Relaxed surfaces of Zr5Sc2GeSe14 (P1)

Miller indices refer to the conventional cell with roughly a = 10.1 Å, b = 10.1 Å, c = 6.7 Å, alpha = 83.8°, beta = 77.5°, gamma = 120.0°. A slab's termination, or an adsorbate's site, needn't be the most stable one. Unless it was free, the lattice is the bulk crystal's, which may come from another functional.

A (1-10) slab (2 Ge, 4 Sc, 28 Se and 10 Zr atoms), relaxed in r2SCAN with the first 21 atoms held:
44
Lattice="6.7393 0 0 -3.2531 9.6018 0 0 0 31.922" pbc="T T F"
Se 1.1 1.111 11.832
Se 2.366 7.692 12.531
Zr 4.588 6.183 12.892
Se 0.016 4.621 13.122
Se 4.58 1.568 13.764
Zr 3.443 9.588 14.106
Se -1.106 8.069 14.341
Se 3.516 4.973 14.98
Zr -1.056 3.462 15.231
Se 1.135 1.868 15.608
Se 2.374 8.514 16.314
Ge -2.14 6.879 16.499
Se 0.068 5.365 16.972
Se 4.617 2.341 17.502
Zr 0.113 0.846 17.853
Se -0.994 8.852 18.211
Sc 1.213 7.31 18.503
Se 3.443 5.804 18.844
Zr -1.154 4.183 19.101
Se 1.085 2.716 19.432
Se 2.389 9.243 19.981
Se 3.332 3.485 7.586
Ge 5.568 1.913 7.999
Se 1.125 0.355 8.18
Se 2.392 6.913 8.676
Se -0.101 3.807 9.315
Zr 4.227 5.223 9.252
Sc 2.191 2.201 9.601
Se 4.508 0.753 9.994
Zr 3.496 8.668 10.172
Se -1.118 7.13 10.558
Se 3.321 4.123 11.368
Sc 5.663 2.641 11.567
Sc -2.185 7.737 20.284
Se 0.098 6.197 20.628
Se 4.619 3.212 21.465
Se 2.207 0.021 21.897
Zr 0.042 1.71 21.882
Se 3.497 6.44 22.426
Zr -0.821 5.178 22.814
Se 1.075 3.544 23.315
Zr -2.223 8.341 23.733
Se 5.855 0.378 23.96
Se -0.478 6.779 24.82

A (01-1) slab (3 Ge, 6 Sc, 42 Se and 15 Zr atoms), relaxed in r2SCAN with the first 32 atoms held:
66
Lattice="10.17 0 0 -3.6909 12.25 0 0 0 30.2451" pbc="T T F"
Zr -1.466 6.853 11.746
Se 3.647 3.514 12.078
Se -0.034 9.072 12.296
Ge 5.025 5.882 12.47
Se 0.017 2.497 12.742
Se 6.593 8.041 12.993
Zr 1.483 4.689 13.129
Se 6.501 1.445 13.326
Se 2.843 6.947 13.589
Sc 8.009 3.643 13.828
Se 2.917 0.389 14.049
Se -0.746 5.918 14.253
Zr 4.377 2.612 14.58
Se 5.789 11.585 14.666
Se 5.87 4.823 14.98
Zr 0.676 1.564 15.119
Se 2.195 10.416 15.325
Sc 7.293 7.08 15.447
Se 2.194 3.799 15.555
Zr 7.359 0.382 15.838
Se -1.421 9.309 15.965
Se 8.73 2.65 16.251
Zr -0.006 11.578 16.325
Se 5.107 8.239 16.656
Se 5.116 1.547 16.874
Ge 6.484 10.607 17.048
Se 1.476 7.223 17.32
Se 1.573 0.516 17.571
Zr 2.942 9.415 17.707
Se 7.96 6.17 17.904
Se 4.302 11.672 18.167
Sc -0.702 8.369 18.406
Se -1.729 11.671 7.831
Se 4.996 10.079 8.291
Se 1.388 9.138 8.813
Zr 6.326 12.083 9.097
Se 7.841 1.314 9.422
Se -2.198 7.985 9.456
Sc 2.874 11.172 9.594
Zr -0.723 10.272 9.893
Se 4.303 6.838 10.05
Se 4.444 0.215 10.419
Zr 5.713 8.932 10.627
Se 0.718 5.68 10.718
Sc 5.909 2.276 11.005
Zr 2.13 7.915 11.24
Se -2.972 11.217 11.277
Se 7.273 4.583 11.352
Se 3.625 10.106 11.827
Se 4.306 5.182 18.456
Se 0.769 10.653 18.813
Zr 5.852 7.34 19.18
Se 0.639 4.014 19.362
Se -2.8 9.638 19.62
Zr 2.053 6.245 19.815
Sc -1.208 11.894 19.805
Se 7.245 2.927 19.981
Se 3.644 8.539 20.117
Zr 4.991 3.932 20.57
Zr -1.503 5.023 20.649
Se 3.705 1.61 20.724
Se -0.042 7.411 20.813
Se 6.336 6.177 21.466
Ge 1.21 3.361 21.747
Se 3.016 5.149 22.043
Se -0.753 4.342 22.918

A (101) slab (2 Ge, 4 Sc, 28 Se and 10 Zr atoms), relaxed in r2SCAN with the first 19 atoms held:
44
Lattice="10.203 0 0 -4.3752 9.2307 0 0 0 27.8172" pbc="T T F"
Zr 1.365 5.707 11.729
Se 2.892 8.033 11.721
Sc 8.663 1.118 11.758
Se -0.124 3.481 11.766
Se 6.553 2.574 12.617
Se -0.739 7.112 12.614
Zr -2.28 4.933 12.688
Se 5.736 6.209 13.413
Zr 4.21 3.946 13.511
Se 2.893 1.658 13.556
Se 2.136 5.32 14.261
Se 9.34 0.715 14.353
Ge 0.752 3.035 14.353
Sc 7.188 2.125 15.216
Se -1.582 4.414 15.241
Se 1.356 9.094 15.266
Se 5.005 3.516 16.037
Zr 3.644 1.261 16.07
Se -2.25 8.203 16.144
Se -2.544 8.76 7.691
Se 4.282 7.004 8.327
Ge 5.645 8.913 8.794
Se 8.331 1.361 9.018
Se 0.66 6.299 9.143
Sc 2.179 8.489 9.29
Se 4.526 0.664 9.888
Zr -1.306 7.837 9.961
Se 7.318 5.396 10.082
Se 3.518 4.288 10.897
Zr 5.059 6.408 10.874
Se -3.758 8.849 11.093
Se 4.317 7.275 16.783
Zr -0.117 0.416 16.866
Se 1.337 2.634 17.039
Sc -0.961 4.104 17.687
Se 7.936 1.704 17.846
Se 0.602 6.216 17.869
Zr 2.036 8.452 17.884
Zr -1.507 7.695 18.471
Se 4.329 0.665 18.737
Se 7.36 5.413 19.12
Zr 5.214 6.997 19.118
Se -3.636 9.121 19.462
Se 3.071 7.673 20.233

A (212) slab (4 Ge, 8 Sc, 56 Se and 20 Zr atoms), relaxed in r2SCAN with the first 44 atoms held:
88
Lattice="10.9164 0 0 2.8238 19.1832 0 0 0 23.3205" pbc="T T F"
Se 5.433 8.212 10.224
Se 2.76 10.917 10.23
Zr 5.454 0.017 10.259
Zr 2.591 2.72 10.302
Se 10.874 2.68 10.254
Se 2.658 5.356 10.332
Se 8.184 5.378 10.313
Sc 10.885 5.396 10.293
Se 10.928 8.109 10.286
Ge 8.104 8.229 10.326
Zr 5.488 10.808 10.297
Zr 2.671 13.548 10.34
Se 5.397 13.666 10.305
Se 10.923 13.703 10.315
Se 2.748 16.304 10.286
Sc 5.502 16.367 10.298
Se 8.205 16.432 10.282
Zr 10.987 16.382 10.273
Se 5.556 19.094 10.317
Se 10.957 19.072 10.312
Se 5.337 2.638 10.353
Se 8.126 10.896 10.373
Se 10.903 16.398 12.947
Se 2.652 2.706 13.038
Se 8.043 2.669 13.029
Se 5.394 5.307 13.009
Zr 2.717 5.385 12.996
Sc 8.148 5.37 13.022
Se 10.851 5.435 13.005
Se 2.686 8.075 13.035
Se 8.202 8.097 13.04
Zr 10.924 8.204 12.983
Se 5.427 10.866 12.978
Zr 8.061 10.906 13.026
Se 2.737 13.564 13.037
Sc 5.438 13.582 13.017
Se 5.481 16.295 13.009
Ge 2.657 16.416 13.05
Zr 10.957 18.994 13.02
Se 8.229 19.104 12.954
Zr 5.317 2.551 13.064
Se 10.806 10.824 13.077
Se 8.128 13.543 13.056
Se 13.595 19.083 13.097
Se 8.511 3.156 6.698
Se 5.607 5.681 7.094
Se 2.77 8.337 7.142
Se 11.089 10.903 7.121
Se 8.365 13.714 7.109
Se 10.9 0.114 7.348
Se 8.197 8.179 7.423
Se 5.435 10.859 7.545
Se 10.879 5.67 7.57
Se 2.658 13.577 7.61
Se 10.959 16.253 7.603
Zr 10.899 2.548 7.677
Se 2.592 2.733 7.66
Zr 8.127 5.43 7.723
Zr 5.413 8.146 7.666
Sc 10.961 8.28 7.725
Zr 2.749 10.958 7.695
Zr 10.762 13.653 7.729
Se 5.567 16.344 7.733
Sc 8.191 16.356 7.694
Se 8.303 18.975 7.655
Ge 5.398 19.073 7.729
Sc 8.089 2.6 15.621
Se 8.135 5.262 15.596
Ge 5.474 5.449 15.607
Zr 2.792 8.115 15.599
Zr 10.843 10.801 15.623
Sc 2.647 13.476 15.605
Zr 8.219 13.577 15.618
Zr 5.43 16.322 15.606
Se 5.459 2.593 15.668
Se 2.612 5.534 15.652
Se 10.871 8.191 15.686
Se 5.341 13.491 15.72
Se 10.914 18.993 15.688
Zr 13.556 19.153 15.678
Se 8.15 10.926 15.822
Se 2.752 16.108 15.936
Se 5.221 8.11 16.01
Se 10.819 13.478 16.02
Se 10.64 2.367 16.293
Se 2.453 10.886 16.301
Se 5.18 18.726 16.297
Se 7.816 15.899 16.586

A (1-20) slab (3 Ge, 6 Sc, 42 Se and 15 Zr atoms), relaxed in r2SCAN with the first 30 atoms held:
66
Lattice="6.7393 0 0 1.2843 16.6899 0 0 0 30.5544" pbc="T T F"
Se 5.634 6.712 11.765
Se 6.926 13.267 12.104
Zr 3.443 8.126 12.367
Se 6.808 3.026 12.571
Se 1.327 9.65 12.913
Ge 4.599 4.561 12.969
Se 2.369 16.168 13.262
Se 2.374 6.048 13.675
Zr 5.585 0.898 13.755
Se 3.502 12.581 13.98
Se 3.443 2.41 14.393
Se 4.622 8.93 14.637
Zr 1.334 14.029 14.61
Sc 1.213 3.869 14.898
Se 5.852 15.502 15.099
Zr 2.43 10.483 15.159
Se 5.745 5.333 15.465
Se 7.002 11.899 15.743
Zr 3.6 6.877 16.003
Se 6.788 1.746 16.101
Se 1.364 8.332 16.494
Sc 4.598 3.227 16.708
Se 2.381 14.865 16.835
Se 2.389 4.731 17.175
Zr 6.93 16.279 17.438
Se 3.554 11.18 17.641
Se 3.529 1.114 17.984
Ge 1.346 12.715 18.04
Se 4.571 7.631 18.332
Se 5.86 14.201 18.746
Se 4.64 11.462 7.604
Se 5 7.689 7.674
Ge 2.401 13.001 8.21
Se 6.851 14.51 8.622
Se 6.624 4.412 8.721
Zr 3.637 9.461 8.884
Se 1.33 10.935 9.255
Se 0.927 0.783 9.39
Zr 4.655 5.903 9.557
Sc 5.782 12.472 9.758
Se 2.354 7.37 10.102
Zr 5.91 2.483 10.205
Se 3.486 13.888 10.336
Se 3.54 3.723 10.574
Zr 1.246 15.544 10.759
Se 4.663 10.268 11.138
Se 4.563 0.327 11.401
Sc 2.363 11.806 11.643
Zr 2.388 9.061 18.717
Se 5.695 3.993 19.181
Se 6.914 10.562 19.468
Se 0.104 0.37 19.652
Zr 3.545 5.369 19.877
Sc 4.707 12.128 20.023
Se 1.281 6.995 20.138
Zr 4.53 1.84 20.211
Se 2.509 13.518 20.815
Se 2.496 3.269 20.874
Zr 7.003 15.005 20.967
Se 3.578 9.993 21.105
Sc 1.21 11.328 21.732
Se 4.286 0.062 22.139
Se 4.311 6.287 22.215
Zr 2.439 7.989 22.166
Se 5.911 12.92 22.241
Se 0.874 9.428 23.517

A (-211) slab (3 Ge, 6 Sc, 42 Se and 15 Zr atoms), relaxed in r2SCAN with the first 28 atoms held:
66
Lattice="11.6341 0 0 0.7336 13.8385 0 0 0 26.3222" pbc="T T F"
Se 9.686 11.762 11.043
Zr 9.077 9.168 11.067
Se 8.485 6.564 11.234
Se 7.08 1.153 11.554
Se 6.549 9.757 11.737
Zr 7.216 12.41 11.703
Se 5.096 4.54 12.022
Ge 4.575 1.826 12.176
Se 4.525 13.061 12.201
Se 3.207 7.748 12.592
Se 1.864 2.511 12.742
Zr 2.495 5.134 12.721
Sc 1.964 13.719 12.869
Se 1.267 11.102 12.995
Zr 0.726 8.459 13.067
Se 11.648 5.862 13.226
Se 10.334 0.508 13.582
Sc 10.344 11.733 13.651
Se 9.754 9.087 13.765
Se 8.321 3.805 14.033
Zr 7.614 1.191 14.139
Se 7.789 12.41 14.274
Zr 5.781 4.476 14.61
Se 6.391 7.07 14.585
Se 5.189 1.872 14.777
Se 4.518 10.3 15.097
Zr 3.921 7.719 15.245
Se 3.254 5.065 15.28
Se 11.453 2.13 7.647
Se 10.439 5.822 8.062
Se 6.968 3.839 8.467
Se 8.283 9.251 8.548
Zr 9.591 3.469 8.559
Ge 7.684 6.627 8.791
Se 3.395 10.711 8.931
Se 5.165 7.186 9.052
Se 6.529 12.441 9.091
Se 3.688 1.924 9.223
Zr 5.802 9.799 9.304
Sc 4.676 4.539 9.449
Zr 3.989 13.109 9.674
Sc 1.149 2.441 9.987
Se 2.034 5.132 10.017
Se 1.48 13.659 10.272
Se 11.655 8.575 10.5
Zr 11.032 5.964 10.576
Se 10.366 3.375 10.958
Se 1.846 0.06 15.41
Ge 1.696 10.871 15.624
Se 1.174 8.391 15.784
Zr 11.014 0.796 16.343
Sc 10.093 9.022 16.326
Se 10.9 11.567 16.296
Se 11.521 3.271 16.355
Zr 9.018 3.879 16.465
Se 8.437 1.276 16.794
Se 9.664 6.452 16.886
Sc 7.08 7.007 17.075
Se 6.526 4.419 17.249
Se 7.809 9.54 17.539
Zr 5.217 10.236 17.548
Zr 2.909 12.759 17.716
Se 4.591 7.607 17.797
Se 5.435 12.792 18.032
Se 2.739 10.379 18.547
Se 0.308 0.286 18.737

A (111) slab (3 Ge, 6 Sc, 42 Se and 15 Zr atoms), relaxed in r2SCAN with the first 22 atoms held:
66
Lattice="10.9164 0 0 -2.6457 11.3292 0 0 0 28.2819" pbc="T T F"
Se 2.76 9.304 12.112
Zr 5.488 9.181 12.15
Se 8.126 9.249 12.246
Se 8.043 0.624 12.845
Zr 5.317 0.501 12.851
Se 2.652 0.658 12.863
Se 5.394 3.19 13.461
Sc 8.148 3.248 13.488
Se -0.066 3.314 13.487
Zr 2.717 3.269 13.467
Zr 0.007 6.008 14.131
Se 2.686 5.87 14.151
Se 8.202 5.89 14.161
Se 5.427 8.594 14.766
Zr 8.061 8.621 14.823
Se -0.11 8.529 14.852
Se 2.737 11.198 15.473
Sc 5.438 11.22 15.457
Se 8.128 11.172 15.486
Se 8.127 2.526 16.102
Se 2.632 2.641 16.067
Ge 5.303 2.633 16.17
Se 8.542 2.398 6.956
Se 2.428 1.818 7.491
Se 5.579 4.898 7.826
Zr 0.011 2.347 7.915
Se -0.049 4.884 8.279
Zr 8.045 4.528 8.391
Se 2.753 7.513 8.511
Se 8.191 7.23 8.709
Zr 5.405 7.192 9.018
Sc 0.101 7.422 9.127
Se 5.448 9.84 9.449
Se 0.129 9.973 9.35
Zr 2.771 9.932 9.676
Zr 2.686 1.322 10.111
Se 5.382 1.198 10.156
Se -0.037 1.365 10.244
Se 2.714 3.881 10.845
Se 8.196 3.887 10.861
Sc 0.055 4.022 10.936
Se 5.397 6.609 11.489
Se 0.056 6.653 11.548
Ge 8.125 6.712 11.58
Zr 2.664 5.149 16.745
Se -0.056 5.168 16.703
Se 5.343 5.269 16.799
Zr -0.208 7.682 17.349
Se 2.591 7.913 17.367
Se 8.1 7.992 17.483
Se -0.027 10.432 17.899
Sc 2.711 10.601 18.123
Zr 8.098 10.701 18.219
Se 5.395 10.633 18.251
Zr 8.126 2.083 18.616
Se -0.259 1.846 18.848
Se 5.377 1.853 18.816
Zr 5.343 4.729 19.307
Se 2.659 4.548 19.36
Se 7.839 4.238 19.924
Sc 2.695 7.178 19.865
Se -0.05 7.054 19.994
Ge -0.038 9.439 20.123
Se 5.169 6.959 20.478
Se 2.25 9.797 20.73
Se -2.099 10.209 20.82
